Relaxed structures from a DFT study of interstitial Cl in B4C (Cm)

They can include metastable forms and reference structures, such as a clean host or a free molecule. Learned potentials proposed many of the starting structures, and made any amorphous part.

A periodic cell (B96C24Cl, charge -1), relaxed in r2SCAN with forces of up to 0.22 eV/Å left:
121
Lattice="-4.8622 0 8.8409 -8.7521 -5.594 -0.0004 8.7521 -5.594 0.0004" pbc="T T T"
B 8.681 -5.559 0.014
B 0.821 -9.718 0.547
B 0.795 -7.056 0.529
B 5.236 -6.949 0.512
B -3.504 -4.208 0.529
B 5.235 -4.241 0.477
B 0.882 -4.126 0.513
B 0.754 -1.415 0.527
B -3.585 -6.928 0.556
B -5.262 -7.322 0.795
B -6.5 -6.318 1.213
B 2.301 -4.918 1.266
B -1.997 -3.655 1.333
B -2.022 -1.861 1.337
B -2.025 -9.274 1.352
B -2.059 -7.478 1.35
B 3.779 -7.486 1.439
B 2.283 -6.617 1.35
B -0.631 -6.496 1.42
B -0.585 -4.663 1.423
B -6.412 -4.609 1.359
B -4.946 -3.686 1.441
B -0.622 -0.862 1.449
B -0.601 -10.239 1.457
B 3.853 -4.38 1.508
Cl -5.467 -8.416 2.161
B 0.92 -9.752 2.304
B 0.866 -7.045 2.284
B 5.295 -6.955 2.281
B 5.437 -4.389 2.281
B -3.414 -4.168 2.271
B 0.908 -4.198 2.28
B 0.896 -1.397 2.27
B -3.31 -6.832 2.365
B -2.596 -8.411 2.822
B -6.907 -5.593 2.797
B 1.755 -5.635 2.811
B -2.57 -2.762 2.786
B -8.729 -5.585 2.934
B -0.017 -5.613 2.9
B -4.352 -2.793 2.902
C 1.069 -8.393 3.129
C 5.58 -5.637 3.145
C -3.219 -5.468 3.079
B 4.13 -5.348 3.119
C 1 -2.795 3.129
B -4.218 -7.973 3.327
B -4.526 -6.035 3.448
B -0.266 -8.415 3.599
B -0.338 -2.794 3.615
C 2.856 -5.566 3.981
C -1.607 -8.415 4.088
C -5.881 -5.659 4.056
C -1.664 -2.792 4.106
C -9.436 -5.591 4.434
B -2.447 -5.589 4.425
C -0.713 -5.624 4.385
B -6.76 -2.798 4.413
C -5.045 -2.797 4.381
B -11.164 -5.617 4.459
B 1.895 -2.785 4.48
C -5.035 -8.336 4.616
B -1.565 -7.048 4.938
B 2.886 -6.917 4.89
B -5.861 -4.266 4.901
B -1.568 -4.184 4.93
B 2.837 -4.239 4.929
B -1.555 -9.759 4.966
B -5.999 -6.936 5.023
B -1.565 -1.44 4.981
B -0.06 -4.733 5.735
B -4.393 -1.894 5.749
B -4.439 -9.293 5.847
B 1.42 -7.48 5.825
B -8.813 -6.488 5.801
B -0.044 -6.525 5.753
B -8.788 -4.685 5.784
B -7.327 -3.709 5.839
B -4.389 -3.698 5.757
B -3.007 -10.278 5.864
B -7.414 -7.491 5.903
B -4.466 -7.473 5.894
B -3.021 -6.505 5.861
B -3.002 -4.697 5.85
B 1.362 -3.73 5.855
B -3.007 -0.898 5.863
B -1.493 -4.206 6.635
B -1.495 -9.765 6.711
B -1.5 -7.031 6.684
B -5.817 -4.208 6.679
B 2.865 -4.231 6.703
B -5.818 -1.374 6.671
B -1.511 -1.426 6.706
B -5.916 -6.964 6.76
B -9.375 -5.584 7.23
B -0.626 -5.613 7.185
B -4.878 -2.789 7.214
B -5.038 -8.399 7.27
B -11.197 -5.582 7.333
B -2.422 -5.608 7.309
B -6.731 -2.788 7.311
B -6.808 -8.411 7.356
C -1.313 -2.874 7.355
C -1.394 -8.391 7.536
C -5.759 -5.569 7.532
C 3.003 -5.598 7.512
B 1.658 -5.629 7.946
B -2.739 -8.387 8.019
B -7.095 -5.566 8.01
B -2.365 -2.562 8.35
C -4.086 -8.391 8.524
C -8.427 -5.569 8.517
C 0.331 -5.614 8.459
C -3.908 -2.743 8.522
B -0.474 -2.794 8.613
C -7.543 -8.412 8.826
B -0.495 -8.38 8.839
C -3.196 -5.654 8.783
B -4.891 -5.583 8.838
C -11.992 -5.498 8.793
C -7.501 -2.778 8.799

A periodic cell (B96C24Cl, net moment 1 μB), relaxed in r2SCAN with forces of up to 0.15 eV/Å left:
121
Lattice="-4.8622 0 8.8409 -8.7521 -5.594 -0.0004 8.7521 -5.594 0.0004" pbc="T T T"
B 4.364 -8.376 0.004
B 0.834 -9.732 0.535
B 0.797 -7.08 0.531
B -3.413 -6.923 0.496
B 5.242 -6.947 0.524
B -3.508 -4.207 0.53
B 0.846 -4.178 0.519
B 5.235 -4.217 0.495
B 0.856 -1.424 0.52
B -4.923 -7.12 1.157
B -6.397 -6.329 1.24
B 2.295 -4.945 1.247
B -1.988 -9.284 1.324
B -2.003 -3.679 1.341
B -2.005 -1.884 1.337
B -0.583 -10.264 1.433
B -1.993 -7.479 1.351
B 3.783 -7.486 1.447
B 2.28 -6.636 1.359
B -0.61 -6.517 1.433
B -0.6 -4.692 1.428
B -6.412 -4.608 1.352
B -4.951 -3.685 1.444
B -0.584 -0.894 1.434
B 3.849 -4.43 1.481
Cl 3.216 -2.905 2.138
B 0.913 -9.756 2.289
B 0.867 -7.053 2.29
B 5.316 -6.951 2.284
B -3.425 -6.887 2.283
B 5.441 -4.341 2.298
B -3.43 -4.19 2.273
B 0.892 -4.209 2.277
B 0.921 -1.409 2.271
B -2.552 -8.402 2.771
B -6.936 -5.58 2.786
B 1.75 -5.642 2.81
B -2.574 -2.778 2.798
B -8.737 -5.593 2.914
B -0.018 -5.613 2.911
B -4.355 -2.786 2.909
C 1.053 -8.406 3.127
C 5.572 -5.632 3.138
C -3.258 -5.532 3.106
B 4.113 -5.381 3.116
C 0.991 -2.804 3.124
B -4.161 -8.27 3.246
B -4.617 -5.621 3.536
B -0.283 -8.396 3.596
B -0.344 -2.795 3.619
C 2.843 -5.569 3.982
C -1.626 -8.391 4.085
C -5.959 -5.607 4.069
C -1.668 -2.79 4.117
B 1.963 -8.377 4.417
C -9.445 -5.594 4.419
B -2.435 -5.584 4.438
C -0.719 -5.597 4.404
C -5.065 -2.784 4.388
B 1.901 -2.794 4.462
B -2.424 -0.021 4.456
C -4.995 -8.352 4.572
B -1.573 -7.033 4.95
B 2.866 -6.908 4.89
B -5.919 -4.23 4.933
B 2.838 -4.243 4.922
B -1.565 -9.753 4.956
B -5.948 -6.949 4.979
B -1.579 -4.157 4.965
B -1.56 -1.433 4.979
B -4.426 -9.296 5.833
B 1.394 -7.46 5.827
B -8.803 -6.487 5.787
B -0.056 -6.5 5.763
B -8.798 -4.682 5.772
B -0.06 -4.702 5.765
B -7.366 -3.693 5.846
B -4.424 -3.691 5.765
B -4.418 -1.887 5.755
B -3.004 -10.275 5.867
B -7.389 -7.483 5.874
B -4.436 -7.474 5.861
B -3.012 -6.498 5.872
B -3.013 -4.686 5.87
B 1.373 -3.718 5.855
B -3.007 -0.899 5.874
B -1.492 -9.755 6.703
B -5.888 -6.963 6.724
B -1.495 -7.022 6.696
B 2.901 -6.954 6.67
B -5.857 -4.211 6.685
B -1.495 -4.182 6.701
B 2.881 -4.23 6.693
B -1.499 -1.405 6.71
B -5.017 -8.399 7.246
B -9.369 -5.577 7.223
B -0.622 -5.601 7.214
B -4.983 -2.787 7.202
B -6.778 -8.402 7.328
B -11.172 -5.572 7.33
B -2.427 -5.618 7.329
B -6.78 -2.783 7.31
C -1.386 -8.386 7.536
C -5.754 -5.582 7.517
C 3.018 -5.594 7.517
C -1.346 -2.801 7.499
B -2.734 -8.392 8.014
B -7.085 -5.562 8.008
B 1.675 -5.61 7.977
B -2.688 -2.796 7.984
C -4.082 -8.405 8.512
C 0.342 -5.602 8.479
C -8.419 -5.549 8.504
C -4.027 -2.799 8.504
B -9.151 -8.305 8.722
C -7.505 -8.385 8.79
C -3.211 -5.681 8.786
B -4.903 -5.613 8.837
B 3.868 -5.583 8.84
C -11.932 -5.529 8.796
C -7.513 -2.782 8.807

A periodic cell (B96C24Cl, charge -3), relaxed in r2SCAN with forces of up to 0.30 eV/Å left:
121
Lattice="-4.8622 0 8.8409 -8.7521 -5.594 -0.0004 8.7521 -5.594 0.0004" pbc="T T T"
B -4.39 -8.366 0.03
B 0.044 -5.668 0
B 0.918 -9.731 0.506
B 0.944 -7.088 0.526
B -3.527 -6.949 0.532
B 5.022 -6.826 0.535
B -3.626 -4.332 0.536
B 0.922 -4.228 0.525
B 5.228 -4.172 0.539
B 0.898 -1.385 0.5
B -2.035 -1.439 1.075
B -2.006 -9.269 1.348
B -2.069 -4.355 1.301
Cl -1.135 -2.898 1.309
B -0.527 -10.156 1.408
B -2 -7.505 1.355
B 3.789 -7.544 1.415
B -6.371 -6.479 1.361
B 2.421 -6.545 1.355
B -6.373 -4.692 1.359
B 2.414 -4.732 1.357
B -0.578 -0.664 1.406
B -4.957 -7.478 1.466
B -0.481 -6.672 1.454
B -0.518 -5.001 1.522
B -4.995 -3.748 1.509
B 3.803 -3.688 1.467
B 0.969 -9.749 2.268
B 1.014 -7.086 2.29
B -3.445 -6.98 2.298
B -3.471 -4.282 2.326
B 0.994 -4.232 2.288
B 5.323 -4.212 2.288
B -3.375 -1.4 2.265
B 0.942 -1.404 2.264
B -2.562 -8.388 2.809
B -6.956 -5.592 2.807
B 1.87 -5.636 2.803
B -4.363 -8.39 2.934
B -8.727 -5.551 2.896
B -4.468 -2.922 2.93
B 0.1 -5.688 2.953
C 1.121 -8.426 3.127
C 5.479 -5.591 3.101
B -2.838 -2.787 3.069
C 1.041 -2.816 3.089
C -3.332 -5.665 3.18
B -0.418 -2.813 3.226
B 4.14 -5.606 3.543
B -0.237 -8.395 3.574
B -4.686 -5.54 3.57
C -1.579 -8.386 4.083
C -6.023 -5.591 4.104
C 2.816 -5.585 4.079
C -1.644 -2.806 4.069
C -5.101 -8.371 4.417
B -11.169 -5.587 4.415
C -9.441 -5.582 4.388
B -2.418 -5.618 4.448
C -0.678 -5.61 4.415
C -5.089 -2.857 4.407
B -6.788 -2.816 4.443
B 1.893 -2.79 4.431
B 2.876 -6.968 4.906
B -1.54 -4.162 4.938
B -1.531 -1.441 4.922
B -1.546 -9.751 4.951
B -1.525 -7.037 4.973
B -5.959 -6.943 4.977
B -5.958 -4.256 5.001
B 2.807 -4.22 4.958
B -4.385 -1.922 5.733
B -3.006 -10.269 5.846
B -4.452 -9.275 5.785
B -4.454 -7.464 5.805
B 1.436 -7.454 5.788
B -8.793 -6.492 5.757
B -0.011 -6.483 5.793
B -8.792 -4.692 5.783
B -0.039 -4.69 5.771
B -4.428 -3.733 5.787
B -2.98 -0.915 5.824
B -7.392 -7.476 5.869
B -2.985 -6.517 5.88
B -2.989 -4.705 5.86
B -7.376 -3.676 5.889
B 1.365 -3.695 5.866
B 3 -6.921 6.617
B -1.478 -9.773 6.692
B -1.446 -7.027 6.717
B -1.478 -4.172 6.687
B 2.856 -4.227 6.72
B -1.483 -1.423 6.666
B -5.93 -6.917 6.768
B -5.88 -4.214 6.77
B -5.001 -8.375 7.223
B -9.361 -5.622 7.201
B -0.593 -5.562 7.241
B -4.951 -2.783 7.194
B -6.738 -2.676 7.247
B -6.8 -8.383 7.346
B -11.154 -5.594 7.298
B -2.384 -5.612 7.324
C -1.297 -8.411 7.522
C 2.944 -5.593 7.501
C -1.327 -2.79 7.511
C -5.854 -5.562 7.655
B -2.616 -8.41 8.042
B -2.663 -2.796 7.972
B 1.581 -6.035 8.118
C -7.41 -1.92 8.435
C -3.983 -8.4 8.469
C -8.542 -5.662 8.508
B -7.12 -5.213 8.514
C -3.988 -2.805 8.503
C 0.243 -5.45 8.569
B -4.86 -11.132 8.771
C -7.519 -8.379 8.84
C -11.874 -5.583 8.795
C -3.1 -5.627 8.818
B -9.107 -2.834 8.83

A periodic cell (B96C24Cl, charge -2, net moment 1 μB), relaxed in r2SCAN with forces of up to 0.23 eV/Å left:
121
Lattice="-4.8622 0 8.8409 -8.7521 -5.594 -0.0004 8.7521 -5.594 0.0004" pbc="T T T"
B 4.368 -8.383 -0.001
B -0.028 -5.584 0.001
B 8.678 -5.558 0.015
B 0.827 -9.72 0.545
B 0.807 -7.053 0.53
B 5.237 -6.952 0.511
B 5.233 -4.25 0.498
B -3.504 -4.211 0.534
B 0.87 -4.124 0.514
B 0.743 -1.421 0.524
B -3.623 -6.921 0.596
B -5.325 -7.381 0.761
B -6.5 -6.328 1.21
B 2.309 -4.904 1.265
B -1.999 -3.659 1.335
B -2.023 -1.862 1.337
B -2.001 -9.251 1.36
B -2.02 -7.495 1.353
B 3.783 -7.486 1.438
B 2.293 -6.607 1.35
B -0.617 -6.506 1.425
B -0.584 -4.668 1.427
B -6.408 -4.618 1.359
B -4.945 -3.688 1.442
B -0.625 -0.859 1.447
B -0.596 -10.235 1.461
B 3.866 -4.38 1.54
Cl -5.476 -8.412 2.15
B 0.925 -9.753 2.302
B 0.881 -7.041 2.284
B 5.296 -6.958 2.282
B -3.288 -6.817 2.331
B 5.476 -4.401 2.256
B -3.415 -4.169 2.279
B 0.909 -4.196 2.278
B 0.892 -1.396 2.266
B -2.614 -8.404 2.821
B -6.903 -5.595 2.795
B 1.763 -5.63 2.811
B -2.571 -2.762 2.784
B -8.727 -5.585 2.933
B -0.01 -5.612 2.902
B -4.354 -2.792 2.9
C 1.067 -8.393 3.124
C 5.577 -5.644 3.138
C -3.205 -5.461 3.081
B 4.128 -5.317 3.115
C 0.997 -2.794 3.13
B -4.236 -7.899 3.321
B -4.508 -6.083 3.439
B -0.279 -8.409 3.569
B -0.339 -2.792 3.616
C -5.876 -5.66 4.048
C 2.86 -5.565 3.986
C -1.609 -8.411 4.087
C -1.664 -2.791 4.106
C -9.437 -5.59 4.434
B -2.442 -5.582 4.419
C -0.708 -5.621 4.39
B -6.766 -2.799 4.412
C -5.048 -2.797 4.38
B -6.853 -8.375 4.478
B -2.417 -0.027 4.456
C -5.036 -8.33 4.608
B -1.564 -7.045 4.937
B 2.882 -6.917 4.89
B -5.862 -4.27 4.894
B -1.561 -4.183 4.935
B 2.839 -4.234 4.929
B -1.556 -9.759 4.963
B -6.003 -6.929 5.022
B -1.564 -1.439 4.983
B -0.057 -4.727 5.743
B -4.437 -9.288 5.84
B 1.415 -7.48 5.822
B -8.815 -6.492 5.805
B -0.045 -6.521 5.754
B -8.791 -4.689 5.785
B -7.333 -3.712 5.835
B -4.394 -3.7 5.757
B -4.398 -1.897 5.75
B -3.007 -10.279 5.862
B -7.412 -7.49 5.903
B -4.466 -7.469 5.889
B -3.019 -6.501 5.86
B -2.999 -4.695 5.851
B 1.367 -3.726 5.857
B -3.007 -0.902 5.866
B -1.493 -4.199 6.642
B -1.496 -9.769 6.709
B -1.498 -7.028 6.684
B 2.927 -6.968 6.669
B -5.828 -4.212 6.676
B 2.87 -4.228 6.702
B -1.51 -1.436 6.711
B -5.916 -6.962 6.759
B -9.378 -5.589 7.235
B -0.624 -5.61 7.188
B -4.899 -2.793 7.212
B -5.029 -8.396 7.264
B -11.199 -5.585 7.331
B -2.42 -5.605 7.308
B -6.739 -2.79 7.304
B -6.8 -8.408 7.356
C -1.325 -2.874 7.38
C -1.391 -8.392 7.533
C -5.771 -5.568 7.538
C 2.998 -5.597 7.511
B -2.736 -8.387 8.015
B -7.101 -5.591 8.042
B 1.653 -5.614 7.953
B -2.399 -2.59 8.386
C -4.08 -8.39 8.523
C -8.439 -5.576 8.531
C 0.328 -5.616 8.463
C -3.946 -2.751 8.513
B -0.409 -2.794 8.609
C -7.536 -8.397 8.81
C -3.19 -5.651 8.784
C -11.993 -5.501 8.792
C -7.503 -2.783 8.799

A periodic cell (B96C24Cl, charge -3), relaxed in r2SCAN with forces of up to 0.25 eV/Å left:
121
Lattice="-4.8622 0 8.8409 -8.7521 -5.594 -0.0004 8.7521 -5.594 0.0004" pbc="T T T"
B 4.368 -8.382 0.001
B -0.03 -5.586 0.004
B 8.674 -5.559 0.017
B 0.833 -9.726 0.543
B 0.818 -7.051 0.53
B 5.237 -6.95 0.511
B -3.506 -4.21 0.537
B 5.21 -4.245 0.519
B 0.856 -4.125 0.514
B 0.734 -1.429 0.52
B -3.666 -6.909 0.632
B -5.382 -7.448 0.743
B -6.498 -6.345 1.204
B 2.3 -6.599 1.35
B 2.311 -4.892 1.26
B -2.001 -3.663 1.336
B -2.025 -1.863 1.335
B -1.969 -9.226 1.38
B -1.976 -7.512 1.352
B 3.785 -7.485 1.439
B -0.602 -6.517 1.43
B -0.584 -4.674 1.431
B -6.402 -4.631 1.354
B -4.945 -3.689 1.442
B -0.626 -0.86 1.448
B -0.59 -10.235 1.469
B 3.872 -4.4 1.584
Cl -5.474 -8.43 2.151
B 5.523 -4.408 2.229
B 0.935 -9.756 2.297
B 0.896 -7.038 2.282
B 5.296 -6.956 2.283
B -3.28 -6.812 2.302
B -3.416 -4.168 2.285
B 0.909 -4.196 2.276
B 0.89 -1.4 2.262
B -2.621 -8.392 2.82
B -6.898 -5.599 2.789
B 1.768 -5.629 2.812
B -2.572 -2.761 2.782
B -8.722 -5.586 2.931
B -0.004 -5.614 2.903
B -4.356 -2.79 2.898
C 1.07 -8.394 3.117
C 5.57 -5.642 3.132
C -3.193 -5.456 3.084
B 4.114 -5.296 3.115
C 0.995 -2.795 3.131
B -4.234 -7.877 3.311
B -4.497 -6.107 3.417
B -0.293 -8.401 3.523
B -0.34 -2.791 3.617
C -5.87 -5.661 4.038
C 2.856 -5.567 3.998
C -1.606 -8.406 4.089
C -1.665 -2.789 4.105
C -9.438 -5.589 4.433
B -2.434 -5.574 4.414
C -0.701 -5.617 4.394
B -6.774 -2.801 4.412
C -5.053 -2.795 4.38
B -6.847 -8.373 4.475
B -2.422 -0.028 4.45
C -5.03 -8.326 4.601
B -1.561 -7.041 4.935
B 2.875 -6.916 4.894
B -5.862 -4.274 4.888
B -1.555 -4.179 4.941
B 2.839 -4.231 4.932
B -1.555 -9.758 4.958
B -6 -6.924 5.017
B -1.562 -1.437 4.984
B -4.435 -9.283 5.836
B 1.41 -7.48 5.821
B -8.816 -6.493 5.808
B -0.045 -6.517 5.755
B -8.793 -4.692 5.784
B -0.053 -4.721 5.75
B -7.338 -3.716 5.831
B -4.4 -3.702 5.759
B -4.405 -1.899 5.753
B -3.006 -10.278 5.857
B -7.407 -7.487 5.899
B -4.46 -7.465 5.883
B -3.014 -6.497 5.855
B -2.996 -4.692 5.851
B 1.372 -3.718 5.859
B -3.008 -0.903 5.866
B -1.491 -4.19 6.65
B -1.497 -9.77 6.705
B -1.496 -7.024 6.682
B 2.917 -6.968 6.669
B -5.838 -4.218 6.675
B 2.872 -4.219 6.704
B -1.511 -1.444 6.713
B -5.91 -6.957 6.755
B -9.381 -5.592 7.239
B -0.622 -5.607 7.191
B -4.92 -2.797 7.209
B -5.02 -8.39 7.259
B -11.199 -5.587 7.327
B -2.419 -5.602 7.306
B -6.749 -2.793 7.299
B -6.792 -8.392 7.356
C -1.335 -2.871 7.402
C -1.388 -8.391 7.53
C -5.785 -5.569 7.545
C 2.989 -5.593 7.512
B -2.732 -8.389 8.013
B 1.647 -5.595 7.968
B -7.107 -5.629 8.089
B -2.439 -2.629 8.408
C -4.073 -8.391 8.524
C -8.457 -5.576 8.543
C 0.322 -5.611 8.47
C -3.984 -2.761 8.505
B -9.102 -8.384 8.608
C -7.526 -8.344 8.792
C -3.189 -5.65 8.783
C -11.992 -5.506 8.788
C -7.506 -2.784 8.797

A periodic cell (B252C63Cl, charge -2, net moment 1 μB), relaxed in r2SCAN:
316
Lattice="1.4589 0 13.2618 -10.6971 -8.391 -4.4211 10.6971 -8.391 4.4211" pbc="T T T"
B -8.423 -9.115 -3.225
B -8.344 -7.4 -3.068
B -5.187 -9.609 -2.103
B -5.347 -6.959 -2.135
B -4.532 -11.202 -1.612
B -8.833 -8.388 -1.636
B -4.484 -5.554 -1.639
B -6.281 -5.574 -1.524
C -5.136 -8.256 -1.336
B -6.161 -10.688 -1.107
B -6.44 -8.892 -0.987
B -2.219 -11.187 -0.868
B -2.215 -5.592 -0.85
C -7.808 -8.457 -0.38
C -3.538 -11.196 -0.324
C -3.547 -5.582 -0.333
C -2.627 -13.986 -0.004
B -4.375 -8.354 0.008
C -2.637 -8.392 -0.013
C -2.63 -2.791 -0.013
B 0.832 -15.303 0.525
B -3.499 -12.556 0.536
B 0.868 -12.613 0.517
B -3.508 -9.822 0.53
B 0.867 -9.761 0.514
B -7.812 -7.08 0.461
B 0.821 -7.075 0.514
B -3.498 -6.943 0.537
B -3.494 -4.227 0.528
B 0.887 -4.135 0.507
B 0.76 -1.426 0.518
B -7.93 -9.728 0.597
B 2.383 -12.084 1.335
B 2.381 -10.29 1.336
B -1.996 -9.288 1.349
B -2.002 -7.487 1.348
B 2.309 -6.622 1.345
B -6.354 -6.497 1.331
B 2.33 -4.912 1.26
B -1.991 -14.878 1.368
B -1.991 -13.085 1.357
B -0.572 -12.096 1.433
B -0.575 -10.28 1.43
B -4.937 -7.468 1.447
B -0.595 -6.511 1.423
B -0.569 -4.684 1.421
B -1.989 -3.688 1.351
B -2.006 -1.884 1.362
B -0.609 -0.872 1.446
B -0.587 -15.845 1.453
B -6.397 -10.262 1.474
B -4.957 -9.28 1.455
Cl 3.296 -2.805 2.146
B -7.79 -7.026 2.245
B 0.934 -15.341 2.288
B -3.43 -12.568 2.282
B 0.948 -12.607 2.266
B 5.333 -12.539 2.269
B -7.845 -9.762 2.34
B -3.433 -9.808 2.277
B 0.943 -9.773 2.264
B 5.331 -9.822 2.27
B 0.89 -7.05 2.277
B -3.425 -6.962 2.283
B 5.322 -6.99 2.28
B -3.429 -4.217 2.275
B 0.93 -4.202 2.27
B 0.913 -1.396 2.26
B -2.551 -13.988 2.802
B 1.822 -11.189 2.781
B -2.552 -8.386 2.796
B 6.197 -8.401 2.79
B 1.782 -5.637 2.804
B -2.57 -2.794 2.798
B 0.025 -11.19 2.894
B -4.344 -8.381 2.913
B 4.406 -8.408 2.896
B 0.006 -5.608 2.901
C 1.079 -13.966 3.104
C -3.311 -11.186 3.101
C 5.461 -11.18 3.106
C -7.684 -8.367 3.122
C 1.063 -8.418 3.103
C 5.587 -5.669 3.118
C -3.299 -5.587 3.107
B 4.144 -5.307 3.107
C 1.014 -2.796 3.124
B -0.261 -13.988 3.577
B -4.652 -11.194 3.587
B 4.115 -11.19 3.571
B -9.022 -8.386 3.598
B -0.273 -8.4 3.584
B 8.46 -8.388 3.565
B -4.646 -5.6 3.568
B -0.324 -2.796 3.602
C 2.878 -5.561 3.977
C -1.599 -13.994 4.087
C -5.982 -11.199 4.116
C 2.773 -11.192 4.069
C -1.611 -8.389 4.089
C 7.135 -8.394 4.092
C -5.984 -5.595 4.073
C -1.652 -2.798 4.104
B 1.973 -14.005 4.407
C 3.7 -13.992 4.383
B -2.434 -11.192 4.417
C -0.695 -11.19 4.385
B 6.33 -11.186 4.424
B -6.801 -8.385 4.426
C -5.07 -8.386 4.403
B 1.966 -8.376 4.401
C 3.692 -8.388 4.377
B 10.631 -8.356 4.426
B -2.437 -5.592 4.431
C -0.71 -5.593 4.396
B 6.34 -5.627 4.445
B 1.914 -2.783 4.474
C 3.738 -2.737 4.607
B -1.552 -12.628 4.938
B 2.829 -12.558 4.933
B -1.561 -9.755 4.942
B 2.823 -9.824 4.928
B -5.931 -6.951 4.944
B 2.884 -6.907 4.874
B 2.851 -4.233 4.928
B -5.933 -9.827 4.959
B 7.191 -9.751 4.952
B -1.562 -7.03 4.951
B 7.214 -7.037 4.966
B -1.567 -4.16 4.955
B -0.035 -12.093 5.746
B -0.041 -10.286 5.749
B 4.329 -9.292 5.748
B 4.343 -7.49 5.744
B -0.038 -15.895 5.764
B 1.404 -14.922 5.821
B 1.387 -13.092 5.835
B 4.335 -13.089 5.756
B -2.999 -12.111 5.842
B -7.377 -9.293 5.848
B -4.425 -9.283 5.777
B 1.382 -9.287 5.831
B -7.377 -7.477 5.845
B -4.428 -7.485 5.772
B 1.399 -7.459 5.813
B -0.045 -6.492 5.758
B -0.048 -4.696 5.763
B 4.327 -3.698 5.844
B -0.058 -0.912 5.782
B 5.753 -12.097 5.852
B -3.002 -10.287 5.852
B 5.746 -10.282 5.853
B -3.004 -6.501 5.862
B 5.762 -6.514 5.861
B -3.004 -4.686 5.862
B 5.753 -4.693 5.869
B 1.381 -3.723 5.861
B 1.353 -1.898 5.9
B -1.47 -12.614 6.68
B 2.896 -12.569 6.679
B -5.873 -9.829 6.692
B -1.48 -9.772 6.687
B 2.892 -9.811 6.674
B 7.254 -9.765 6.701
B -5.868 -6.966 6.698
B -1.484 -7.019 6.696
B 2.904 -6.963 6.652
B 7.277 -7.022 6.705
B -1.481 -4.172 6.699
B 2.883 -4.232 6.709
B 3.768 -13.99 7.197
B -0.595 -11.192 7.192
B -4.994 -8.384 7.221
B 3.765 -8.392 7.186
B -0.605 -5.594 7.212
B 1.976 -13.996 7.302
B -2.388 -11.201 7.313
B 6.337 -11.191 7.322
B -6.818 -8.379 7.318
B 1.973 -8.382 7.295
B 10.736 -8.382 7.338
B -2.403 -5.59 7.327
B 6.352 -5.609 7.324
B 3.741 -2.803 7.28
C -5.69 -11.269 7.363
B 1.957 -2.81 7.361
C -1.339 -13.983 7.509
C 3.024 -11.189 7.503
C -1.365 -8.397 7.514
C 7.401 -8.395 7.532
C -5.739 -5.589 7.526
C 3.019 -5.617 7.512
C -1.349 -2.8 7.534
B 1.682 -11.188 7.977
B -2.701 -8.399 8.021
B 6.052 -8.393 7.988
B 1.682 -5.594 7.997
C 0.347 -11.19 8.487
C -4.039 -8.358 8.512
C 4.709 -8.41 8.478
C 0.343 -5.587 8.504
B -4.752 -11.18 8.584
B -0.484 -13.979 8.836
C 1.252 -13.989 8.804
C -3.122 -11.192 8.782
B 3.887 -11.193 8.831
C 5.62 -11.193 8.813
B -0.488 -8.392 8.83
C 1.248 -8.39 8.794
B 8.272 -8.397 8.849
C 10.005 -8.398 8.827
C -7.609 -8.299 8.779
B -4.855 -5.575 8.842
C -3.119 -5.573 8.814
B 3.891 -5.623 8.823
C 5.626 -5.626 8.797
C 1.246 -2.807 8.835
B -0.477 -2.797 8.857
B -3.974 -12.653 9.322
B 0.388 -9.828 9.348
B 4.765 -7.054 9.344
B 4.771 -4.199 9.347
B 0.383 -15.419 9.364
B 4.762 -12.628 9.359
B 0.397 -12.548 9.353
B 4.759 -9.758 9.354
B 9.131 -9.83 9.381
B -4.08 -9.704 9.423
B -3.982 -7.002 9.375
B 0.388 -6.956 9.355
B 9.146 -6.962 9.371
B 0.396 -4.23 9.381
B -3.975 -4.141 9.359
B 0.398 -1.366 9.381
B -5.783 -10.168 9.589
B 1.896 -14.883 10.178
B 1.9 -13.088 10.173
B -2.453 -12.064 10.171
B 6.268 -12.09 10.185
B -2.462 -10.305 10.18
B 6.266 -10.288 10.182
B 1.894 -9.295 10.167
B 1.896 -7.502 10.167
B -2.472 -6.461 10.175
B 6.271 -6.523 10.166
B -2.465 -4.662 10.184
B 6.273 -4.732 10.16
B 1.92 -3.704 10.193
B 1.916 -1.9 10.193
B -1.061 -14.884 10.267
B -1.043 -13.06 10.27
B 3.318 -12.1 10.264
B 3.315 -10.284 10.262
B -1.057 -9.306 10.257
B 7.693 -9.301 10.281
B -1.057 -7.477 10.262
B 7.699 -7.491 10.275
B -5.423 -6.468 10.28
B 3.322 -6.529 10.252
B 3.323 -4.716 10.254
B -1.037 -3.693 10.289
B -1.036 -1.892 10.29
B 0.452 -15.397 11.107
B 0.467 -12.558 11.102
B 4.83 -12.613 11.111
B 0.456 -9.817 11.096
B 4.826 -9.771 11.107
B 9.206 -9.817 11.127
B 0.46 -6.974 11.1
B 4.832 -7.04 11.097
B 9.222 -6.972 11.115
B 0.487 -4.212 11.129
B 4.831 -4.211 11.056
B 0.488 -1.381 11.129
B 1.332 -13.975 11.62
B 5.703 -11.188 11.625
B 1.325 -8.403 11.611
B 10.086 -8.396 11.641
B 5.706 -5.625 11.604
B -0.461 -13.978 11.745
B 3.907 -11.191 11.735
B -0.468 -8.392 11.736
B 8.29 -8.394 11.749
B 3.905 -5.623 11.719
B 1.432 -2.799 11.656
B -0.418 -2.795 11.766
C 0.589 -11.186 11.926
C 4.955 -8.405 11.942
C 0.582 -5.604 11.928
B 3.615 -13.984 12.428
B 8.002 -11.19 12.419
B 3.608 -8.393 12.413
B 8.01 -5.612 12.387
B 3.946 -2.591 12.805
C 2.267 -13.959 12.913
C 6.658 -11.182 12.907
C 2.261 -8.416 12.901
C 11.03 -8.396 12.933
C 6.674 -5.643 12.875
C 2.399 -2.76 12.936
C 3.186 -11.188 13.229
C 7.571 -8.405 13.236
C 3.145 -5.66 13.201
B 1.446 -5.599 13.25
B 1.447 -11.187 13.255
B 5.836 -8.405 13.259
B 6.719 -9.835 13.782
B 6.709 -6.975 13.777
B 8.229 -9.301 14.61
B 8.214 -7.497 14.597
B 5.277 -13.052 14.69
B 5.274 -9.319 14.692
B 5.254 -7.513 14.699
B 5.348 -4.365 14.783
B 6.954 -4.413 15.501
C 11.255 -8.376 16.347
